Relaxed structures from a DFT study of randomly placed Cl atoms on N sites in TiN (Fm-3m); 12.0 per 100 lattice sites, or 24% of the N sites

They can include metastable forms, forms that only their symmetry keeps from distorting, and reference structures, such as a clean host or a free molecule. Many lattices were held, and may come from another functional. Learned potentials proposed many of the starting structures, and made any amorphous part.

A periodic cell (25 Cl, 79 N and 104 Ti atoms), relaxed in PBEsol with the lattice free:
208
Lattice="6.6856 -8.8155 6.6593 -11.0256 -6.6092 -0.114 4.3293 -6.6641 -11.041" pbc="T T T"
N -4.577 -15.491 -8.967
Cl -0.106 -11.105 -8.978
Ti -2.588 -10.827 -9.026
N -2.188 -8.853 -8.976
Cl -2.205 -13.277 -8.908
N -4.507 -11.114 -8.943
N 2.193 -9.011 -8.873
N 4.273 -6.777 -8.871
Ti -6.433 -11.38 -8.826
Ti 2.458 -11.127 -8.807
Ti 4.406 -8.882 -8.837
Ti -4.71 -13.336 -8.587
Ti 0.047 -8.702 -8.592
Ti 2.214 -6.987 -8.519
Ti 0.494 -13.345 -8.422
Cl -2.155 -15.372 -6.854
Ti -2.313 -8.919 -6.9
Ti -2.297 -17.866 -6.848
N -6.679 -11.082 -6.8
Ti 2.249 -8.962 -6.792
Ti 4.376 -6.725 -6.778
Ti -4.685 -15.502 -6.727
Ti 0.415 -15.452 -6.666
Ti 6.526 -13.255 -6.663
N 6.574 -11.073 -6.738
Ti -4.462 -11.028 -6.668
N -2.228 -10.99 -6.749
N -4.349 -8.886 -6.682
N -0.018 -8.947 -6.692
N 2.357 -15.492 -6.641
N -4.429 -13.272 -6.588
Ti 2.353 -13.288 -6.557
N 4.435 -13.287 -6.648
N 2.229 -11.127 -6.636
Ti 4.376 -11.118 -6.63
N 4.338 -8.931 -6.599
Ti -0.057 -6.78 -6.633
N 0.003 -13.275 -6.549
Ti 0.116 -11.094 -6.47
N 2.191 -6.826 -6.467
Ti -2.277 -12.939 -6.419
Ti 2.176 -4.798 -6.429
Ti -0.062 -17.894 -4.889
N -2.241 -17.587 -4.811
Ti -6.66 -10.796 -4.832
Ti 0.008 -8.966 -4.775
Ti 0.131 -4.736 -4.792
Ti 6.304 -15.219 -4.662
Ti 8.782 -13.051 -4.74
Ti 6.596 -11.112 -4.735
Ti -0.054 -21.932 -4.551
Ti 2.14 -19.622 -4.567
Ti -0.113 -13.022 -4.643
N -0.053 -19.869 -4.528
Ti 4.163 -17.724 -4.548
N 2.094 -17.597 -4.499
N -4.514 -15.462 -4.523
Ti -2.582 -15.48 -4.502
N 4.396 -15.487 -4.481
Ti 4.393 -13.267 -4.481
N 6.585 -13.219 -4.468
Ti -4.225 -13.132 -4.509
Ti 2.148 -11.347 -4.469
Ti -2.231 -11.233 -4.538
N 4.355 -11.185 -4.545
N -4.454 -11.011 -4.497
Ti 4.625 -9.189 -4.489
Ti -4.686 -8.853 -4.469
N -4.456 -6.713 -4.497
Ti -2.175 -6.55 -4.459
Ti 2.447 -15.486 -4.437
N 2.16 -13.375 -4.416
N -2.187 -13.314 -4.381
N -0.042 -11.016 -4.442
N -6.658 -8.774 -4.394
N -0.107 -6.771 -4.429
N 2.214 -4.366 -4.387
Cl 6.638 -17.634 -4.332
Cl -0.046 -15.517 -4.3
Cl 8.646 -15.52 -4.259
Cl -2.267 -8.875 -4.31
Cl 2.255 -8.831 -4.272
Cl 4.345 -6.662 -4.324
Ti 1.882 -6.445 -4.347
Ti -8.61 -8.855 -4.212
Ti -2.449 -17.47 -2.829
Ti 4.07 -11.09 -2.557
Ti -4.466 -6.608 -2.471
Cl -0.255 -4.154 -2.474
Cl -6.637 -11.067 -2.383
N -6.708 -6.506 -2.424
Cl -0.112 -17.79 -2.343
Ti 2.372 -17.682 -2.272
Ti -4.595 -15.242 -2.252
Cl -0.05 -13.421 -2.276
N 4.397 -13.335 -2.299
Cl 8.791 -13.272 -2.253
N -4.515 -13.164 -2.281
Ti -2.468 -12.93 -2.27
N 2.091 -11.056 -2.324
Ti -4.185 -10.997 -2.311
N -2.183 -10.879 -2.258
N -4.519 -8.815 -2.35
Cl 0.004 -8.782 -2.268
Ti 4.409 -15.605 -2.23
N 6.659 -15.601 -2.172
N 2.403 -15.527 -2.201
Cl -2.022 -15.338 -2.159
Ti 6.36 -13.688 -2.15
Ti 2.418 -13.325 -2.239
Cl 6.42 -11.291 -2.25
Ti -0.033 -11.134 -2.238
N 4.417 -8.953 -2.194
N -8.834 -8.783 -2.24
Ti -6.639 -8.526 -2.223
N -2.273 -6.646 -2.158
Ti 2.011 -4.571 -2.192
N 2.22 -6.691 -2.143
Ti 0.025 -6.434 -2.131
Ti -2.567 -4.593 -2.022
Ti -2.501 -8.727 -1.869
Ti 4.383 -6.867 -1.855
Ti 0.045 -1.807 -1.924
Ti 0.509 -15.611 -1.768
Ti 2.489 -8.767 -1.801
Ti -4.607 -4.46 -0.469
Ti -6.475 -6.458 -0.449
Ti 1.857 -11.266 -0.325
Ti -4.566 -9.09 -0.328
Cl -2.123 -17.684 -0.241
Ti 4.407 -13.641 -0.227
Ti -8.885 -9.151 -0.207
N -6.693 -8.806 -0.203
N -6.703 -4.355 -0.169
N 6.629 -13.467 -0.13
N 2.206 -13.332 -0.071
Ti -4.396 -13.126 -0.105
N -2.199 -13.088 -0.055
N -4.436 -11.043 -0.094
Ti 6.652 -10.479 -0.132
N 4.47 -15.635 -0.026
N -4.339 -15.155 -0.038
Cl 4.375 -11.088 -0.004
Ti -2.15 -10.997 -0.019
N -0.089 -10.996 -0.022
N 0.141 -6.677 0.04
Cl -8.752 -6.625 0.035
Ti -1.841 -6.583 0.016
Ti 2.189 -6.56 0.013
N 2.229 -4.512 -0.016
Ti -1.899 -2.559 -0.001
Ti 0.326 -17.624 0.148
N 0.006 -15.462 0.127
Ti 2.34 -15.526 0.062
Ti -6.617 -11.05 0.113
N -2.181 -8.778 0.097
N 2.258 -8.835 0.145
Ti 4.479 -8.553 0.114
N 4.422 -6.526 0.133
N -2.15 -4.532 0.063
Ti 0.088 -4.504 0.132
N 0.081 -2.259 0.073
Ti -2.202 -15.059 0.248
Ti -0.016 -13.18 0.157
Cl -4.278 -6.696 0.217
Ti 0.099 -8.842 0.276
Ti -6.981 -9.065 1.757
Cl 2.299 -11.026 2.03
Ti 1.96 -13.522 2.088
N -4.363 -13.144 2.131
Cl 4.414 -13.009 2.137
N -6.601 -11.04 2.113
Cl 6.715 -11.04 2.143
Cl -4.549 -8.799 2.086
N -2.211 -15.385 2.183
Ti -0.011 -15.439 2.161
Ti -4.415 -15.097 2.163
N -0.044 -13.189 2.191
Ti -2.155 -13.132 2.182
Ti -4.266 -11.189 2.172
N -2.2 -10.983 2.164
Ti -0.193 -10.996 2.199
Ti -1.938 -8.792 2.166
N 4.471 -8.618 2.232
Ti 0.087 -6.645 2.237
N 2.26 -6.56 2.216
Ti 4.414 -6.549 2.22
N 0.117 -4.464 2.227
Ti 2.187 -4.461 2.229
N 0.14 -8.829 2.266
Ti 2.309 -8.558 2.266
N -1.924 -6.634 2.255
Ti 4.479 -10.592 2.726
Ti -2.225 -15.321 4.138
N 2.133 -13.2 4.157
N -4.344 -10.988 4.206
N -4.366 -15.251 4.329
Ti -4.304 -13.21 4.295
N -2.174 -13.185 4.342
Ti -0.001 -13.171 4.311
Ti -2.112 -11.011 4.338
Ti 0.043 -8.85 4.321
Ti 4.478 -8.664 4.323
N 4.443 -6.575 4.305
N 0.045 -11.006 4.352
Ti 2.263 -10.949 4.374
N 2.238 -8.722 4.38
N 4.516 -10.923 4.672

A periodic cell (25 Cl, 79 N and 104 Ti atoms), relaxed in PBEsol with the lattice free:
208
Lattice="-11.2737 -0.0078 -6.4607 -4.6088 8.7761 8.7921 4.6062 8.7494 -8.7667" pbc="T T T"
N -6.643 8.681 -13.073
Ti -4.765 8.281 -12.962
Ti -8.766 6.506 -10.86
N -8.735 8.667 -10.877
N 0.38 8.713 -10.935
N -6.627 6.49 -10.774
Ti -6.783 8.735 -10.841
Cl -4.201 8.794 -10.818
Ti -8.827 10.724 -10.843
N -6.686 10.865 -10.837
Ti -1.623 8.459 -10.536
Ti -4.711 11.11 -10.41
Ti -2.422 6.468 -8.876
Ti 0.63 8.679 -8.872
N 2.586 8.766 -8.786
Cl -6.609 4.302 -8.743
Ti -9.084 4.403 -8.716
N -8.752 6.582 -8.724
N -4.551 6.599 -8.706
Ti -6.716 6.788 -8.71
N -2.472 8.57 -8.683
Ti -8.789 8.775 -8.656
N -6.76 8.814 -8.673
N -8.934 10.974 -8.696
Ti -1.441 10.303 -8.578
Ti -6.881 10.947 -8.63
N -6.852 13.133 -8.641
N -4.735 10.974 -8.473
Ti -4.658 8.709 -8.44
Ti -8.956 13.179 -8.43
Ti -8.974 2.487 -6.742
Ti -11.142 4.366 -6.659
N -11.033 6.572 -6.664
Ti -2.853 8.65 -6.711
Cl -0.454 8.887 -6.715
N -6.731 2.16 -6.558
N -8.877 4.442 -6.561
N -4.588 4.376 -6.552
Ti -8.866 6.512 -6.591
N -6.759 6.533 -6.571
N 2.578 6.529 -6.59
Ti 0.62 6.765 -6.556
N -8.941 8.74 -6.61
Ti 2.673 8.729 -6.639
N 2.605 10.885 -6.61
N -11.119 2.272 -6.521
Ti -2.587 4.172 -6.51
Cl -1.889 6.521 -6.468
Ti -4.75 6.563 -6.529
Ti -11.004 8.787 -6.53
Ti -6.828 8.773 -6.53
Ti -9.004 10.931 -6.47
N -6.923 10.941 -6.461
Ti 0.678 10.873 -6.527
Cl -2.433 11.02 -6.548
N -4.817 8.782 -6.381
Ti -4.927 10.946 -6.44
N -9.045 13.045 -6.436
Ti -6.777 13.112 -6.42
N -4.697 13.155 -6.364
Ti -8.729 15.033 -6.441
Cl -11.139 15.386 -6.424
Ti -6.674 4.326 -6.32
N -6.713 15.36 -6.341
Ti -2.716 13.395 -6.134
Ti -10.908 6.322 -4.711
Ti -8.844 8.675 -4.617
Ti 0.619 8.689 -4.562
Ti -6.377 2.415 -4.53
Ti -6.809 6.547 -4.541
N -11.093 4.308 -4.378
N -2.297 4.336 -4.386
N -6.774 4.42 -4.365
Ti -8.998 4.565 -4.376
N -8.933 6.596 -4.372
N 0.392 6.59 -4.416
N -9.141 10.864 -4.383
N 0.305 11.004 -4.43
Ti -1.741 11.331 -4.378
N -11.258 13.136 -4.408
Ti -9.128 13.092 -4.364
Ti -11.329 2.192 -4.253
N -4.34 2.238 -4.256
Ti -4.561 4.331 -4.309
Ti -2.789 6.257 -4.338
N -4.75 6.557 -4.316
N -6.897 8.764 -4.296
Ti -4.928 8.811 -4.279
Cl -2.306 8.779 -4.305
N -4.757 10.872 -4.256
Ti -6.954 10.971 -4.288
Ti -11.293 11.081 -4.309
N -6.879 13.032 -4.25
N -9.141 15.126 -4.28
Cl -8.841 2.061 -4.243
Ti 0.33 4.478 -4.185
Cl -11.413 8.631 -4.21
Ti -4.736 12.829 -4.195
N -2.348 13.302 -4.202
Ti -7.096 14.986 -4.201
Cl -4.63 15.367 -4.236
Ti -0.175 13.212 -4.095
Ti -11.282 15.211 -3.988
Ti -6.769 4.436 -2.41
Ti -9.095 11.221 -2.423
Ti 0.105 2.267 -2.276
Ti 0.537 6.435 -2.279
Cl -0.234 8.836 -2.328
Ti 0.389 11.186 -2.305
Ti -11.379 13.049 -2.342
Ti 0.042 15.372 -2.344
N -2.077 2.179 -2.217
Ti -2.289 4.214 -2.206
N -4.547 4.315 -2.208
N 0.048 4.408 -2.237
Cl -11.488 6.585 -2.173
Cl -1.858 6.568 -2.232
Cl -2.355 10.924 -2.175
N -4.561 13.142 -2.173
Ti -4.131 2.162 -2.145
Ti -11.045 4.155 -2.136
Ti -4.626 6.503 -2.091
Cl -6.947 6.735 -2.08
Cl -9.241 8.727 -2.105
N -4.777 8.775 -2.071
N -11.376 11.002 -2.092
N -6.974 11.047 -2.07
Ti -4.861 10.966 -2.1
N -9.097 13.122 -2.089
Ti -6.824 13.102 -2.055
N -13.49 13.156 -2.102
N 0.034 13.23 -2.07
Ti -2.173 13.412 -2.146
N -6.788 15.277 -2.099
N -2.131 15.417 -2.117
Cl -6.774 2.092 -2.026
N -8.956 4.243 -2.025
Ti -6.707 9.101 -1.982
Ti -9.129 15.085 -2.05
Ti -9.176 6.177 -1.942
Ti -4.288 15.334 -1.851
Ti -2.862 8.615 -1.811
Ti -11.766 9.057 -1.821
Ti -4.15 4.303 -0.268
Ti -4.464 13.207 -0.207
Ti -0.096 0.337 -0.084
Ti -2.074 2.231 -0.064
N -2.075 4.428 -0.138
N -0.013 10.862 -0.087
N -4.152 2.149 0.02
Ti -2.724 6.678 -0.041
Ti -13.724 8.742 -0.03
Cl -9.174 10.932 0.013
Ti -0.093 12.823 -0.032
N -2.28 13.108 0.025
Cl -6.762 4.24 0.132
N -9.131 6.456 0.078
N -4.747 6.547 0.124
N -11.367 8.691 0.134
Ti -4.752 8.784 0.102
N -6.929 8.872 0.113
Ti -11.699 10.71 0.145
N -13.691 10.992 0.055
Ti -6.564 11.047 0.142
N -4.574 11.032 0.112
N -6.699 13.142 0.128
Ti -8.785 13.394 0.131
Ti -2.332 15.241 0.051
Ti -9.452 4.364 0.228
N -13.633 6.588 0.234
N -2.541 8.781 0.165
N -4.4 15.341 0.168
Ti -11.434 6.583 0.347
Ti -2.536 10.952 0.271
Ti -6.846 6.801 0.363
Ti -9.059 8.489 0.354
Ti -1.809 4.155 1.804
Ti -9.185 6.602 2.104
Ti -10.99 8.808 2.109
Cl -4.523 4.419 2.171
Ti -2.696 9.03 2.212
Ti -2.017 13.11 2.167
Cl -4.626 13.215 2.243
Cl -2.243 6.558 2.253
Ti -4.915 6.882 2.285
N -4.747 8.83 2.288
Ti -6.913 8.853 2.281
Ti -4.625 10.806 2.292
N -6.848 10.967 2.257
N -2.348 11.024 2.257
N -6.968 6.646 2.405
Cl -13.485 8.784 2.376
N -8.994 8.796 2.408
Ti -9.105 10.973 2.479
Cl -2.303 4.471 4.252
N -2.516 8.908 4.349
N -4.659 6.663 4.371
Ti -2.389 11.036 4.369
Ti -6.774 11.069 4.413
N -4.588 11.079 4.398
Ti -6.637 6.645 4.493
N -6.747 8.85 4.472
Ti -4.646 8.901 4.482
Ti -8.717 9.041 4.513
Cl -11.37 8.733 4.588
Ti -2.689 6.901 4.668
Ti -6.708 8.779 6.607
N -4.567 8.85 6.63

A periodic cell (25 Cl, 79 N and 104 Ti atoms), relaxed in PBEsol with the lattice free:
208
Lattice="-0.0144 -8.9523 8.8054 -4.3988 8.9571 8.818 -13.1826 -2.2472 -2.1894" pbc="T T T"
Ti -13.121 -4.416 0.044
N -13.142 -2.208 0.012
Ti -11.059 -2.185 -0.006
Ti -8.905 -0.31 0.009
N -11.072 -0.078 0.013
N -8.793 -2.332 0.078
N -2.188 0.008 0.07
Ti -13.223 -0.057 0.333
Ti -6.971 0.297 1.892
N -13.123 -4.427 2.157
N -8.836 -4.406 2.179
Ti -11.002 -4.184 2.165
Ti -9.056 -2.27 2.173
N -11.064 -2.175 2.181
Cl -6.555 -2.243 2.19
N -2.058 -2.127 2.228
Ti -10.98 -0.08 2.213
N -8.905 -0.027 2.17
Ti -1.931 0.019 2.16
N -2.214 2.034 2.193
N -10.961 2.121 2.223
Ti -4.036 -2.379 2.286
Ti -13.152 -2.254 2.25
N -13.199 -0.079 2.303
Cl -4.576 -0.055 2.279
Ti -12.964 2.039 2.312
Ti -8.919 2.223 2.452
Ti -6.53 2.255 4.032
N -11.004 -4.43 4.239
N -8.875 -6.561 4.289
Ti -13.08 -4.463 4.267
Ti -8.994 -4.448 4.312
N -2.11 -4.217 4.333
N -13.125 -2.234 4.286
Ti -15.508 1.88 4.322
N -4.411 2.029 4.305
Ti -6.663 -6.667 4.388
N -13.166 -6.62 4.391
Ti -0.173 -4.296 4.395
Ti -10.93 -2.206 4.35
N -8.848 -2.228 4.367
N -4.303 -2.149 4.38
Ti -2.084 -2.141 4.443
N -15.295 -0.129 4.426
N -11.042 -0.054 4.389
Ti -9.038 -0.07 4.419
Ti -13.166 0.001 4.368
Cl -6.547 0.026 4.434
N -2.09 -0.031 4.388
Ti -2.224 2.001 4.409
Ti -11.025 2.103 4.415
N -8.824 2.169 4.391
N -11.127 4.271 4.421
Ti -9.04 4.363 4.403
Cl -6.458 -4.383 4.453
Ti -4.066 -4.223 4.474
N -13.227 2.101 4.465
Ti -13.249 4.085 4.465
Ti -4.356 4.146 4.526
Cl -6.652 4.441 4.646
Ti -11.065 -6.653 4.667
Ti -4.085 -0.071 4.701
Ti -6.84 -2.19 4.78
Ti -13.042 -2.263 6.238
Ti -8.86 -6.534 6.344
Ti -10.955 -4.369 6.282
Ti -9.074 2.177 6.322
Ti -2.113 -4.376 6.406
N -13.021 -4.316 6.448
Ti -4.29 -2.253 6.413
Ti -4.149 2.111 6.352
Ti -11.054 4.462 6.362
Ti -12.915 -6.301 6.506
Ti -8.844 -2.302 6.544
N -10.969 -2.235 6.548
N -2.086 -2.156 6.53
N -13.131 -0.058 6.509
N -8.794 -0.002 6.532
Cl -15.401 2.415 6.533
Ti -10.823 -9.017 6.644
Cl -13.289 -8.822 6.641
N -6.665 -6.698 6.603
Ti -4.347 -6.315 6.558
N -8.816 -4.437 6.581
N -4.342 -4.333 6.649
N -15.26 -2.209 6.617
Ti -15.139 -0.253 6.583
Ti -11.026 -0.083 6.575
Ti -2.153 0.033 6.576
N -11.016 2.194 6.615
Ti -15.339 4.857 6.586
Ti -8.857 6.478 6.582
N -8.87 -8.906 6.685
N -10.971 -6.625 6.741
N -2.233 -6.614 6.669
N -4.365 -0.041 6.701
Ti -12.984 2.187 6.679
N -13.197 4.474 6.653
N -8.779 4.453 6.66
N -4.42 4.502 6.701
Ti -6.937 -8.808 6.799
Ti -6.678 -4.464 6.827
N -6.563 -2.375 6.773
Ti -6.504 -0.392 6.847
Cl -6.603 2.253 6.806
Ti -6.501 4.885 6.944
Ti -13.122 6.609 6.878
Ti -1.817 -1.894 8.471
Ti -8.789 -0.292 8.527
Ti -13.25 0.248 8.519
Ti -10.938 7.018 8.513
Ti -4.491 -9.025 8.702
Ti -6.405 -6.727 8.711
Cl -11.033 -4.507 8.737
N -11.034 -0.054 8.678
N -6.755 -8.831 8.753
Ti -2.539 -6.986 8.809
N -4.461 -6.842 8.753
Cl -8.906 -6.739 8.779
Ti -4.61 -4.759 8.842
N -6.615 -4.558 8.824
Ti -8.626 -4.302 8.77
Cl -2.155 -4.346 8.811
Cl -13.255 -2.392 8.753
Ti -6.803 -2.372 8.825
N -8.792 -2.306 8.768
Ti -10.758 -2.032 8.805
Ti -15.69 -1.927 8.841
N -15.456 0.047 8.808
Ti -4.367 0.062 8.808
Ti -11.215 1.924 8.814
Ti -15.38 2.064 8.769
Cl -8.806 2.394 8.752
Cl -4.45 2.434 8.784
N -15.437 4.516 8.805
Ti -13.484 4.514 8.838
Cl -10.917 4.492 8.771
N -8.798 6.831 8.842
Ti -6.609 6.903 8.84
N -4.376 6.852 8.848
Ti -11.34 -7.053 8.868
N -13.343 -6.945 8.858
Cl -4.267 -2.331 8.914
N -6.531 -0.295 8.869
N -13.242 2.301 8.861
N -6.558 4.719 8.944
Ti -8.496 4.867 8.867
Ti -4.618 4.914 8.884
Ti -4.385 8.799 8.861
Ti -13.255 -4.961 9.266
Ti -6.656 1.674 9.483
Ti -10.741 -0.166 10.71
N -6.702 -6.702 10.814
Ti -6.646 -4.605 10.826
Cl -8.477 0.432 10.795
Cl -2.274 -2.218 10.944
Ti -6.317 -0.558 10.909
Ti -4.45 -6.584 10.977
Cl -15.344 -6.456 10.988
N -8.837 -4.636 10.999
Ti -12.964 -2.691 11.044
Ti -8.829 -2.594 10.992
N -10.941 -2.456 10.956
N -6.62 -2.536 11.007
Ti -15.678 -0.237 11.011
N -4.393 -0.202 11.047
Cl -13.202 -0.075 11.022
N -10.848 2.081 10.978
Ti -12.88 2.51 11.016
N -4.363 4.558 11.032
Ti -6.495 4.653 11.028
Ti -2.285 -4.96 11.07
N -4.454 -4.567 11.054
N -15.336 -2.192 11.054
Cl -15.304 2.225 11.086
Ti -11.083 4.166 11.069
N -8.754 4.63 11.078
N -13.229 -4.745 11.228
N -6.634 2.577 11.241
Ti -11.014 -4.662 11.272
Ti -4.496 2.421 11.271
Ti -15.409 -4.136 11.403
Ti -8.77 2.7 11.427
Ti -4.617 -2.587 11.478
Ti -8.767 -0.607 12.822
Cl -11.081 -0.147 13.116
Ti -10.795 -2.611 13.192
N -8.748 -2.547 13.184
Ti -4.261 -0.062 13.214
Cl -6.658 0.291 13.157
N -4.518 2.368 13.231
Ti -6.612 -2.2 13.271
Ti -15.705 -2.054 13.293
Cl -13.252 -2.081 13.275
N -15.524 0.121 13.26
N -8.778 2.602 13.35
Ti -6.607 2.701 13.326
N -15.379 -4.257 13.367
N -4.367 -2.232 13.405
Ti -13.512 0.421 13.46
Cl -8.861 0.119 15.114
Ti -4.456 2.427 15.174
N -10.998 -2.274 15.305
Ti -4.392 -2.161 15.434
N -15.386 -2.102 15.432
N -6.606 -2.067 15.489
N -4.459 0.121 15.484
Ti -6.381 -0.01 15.657
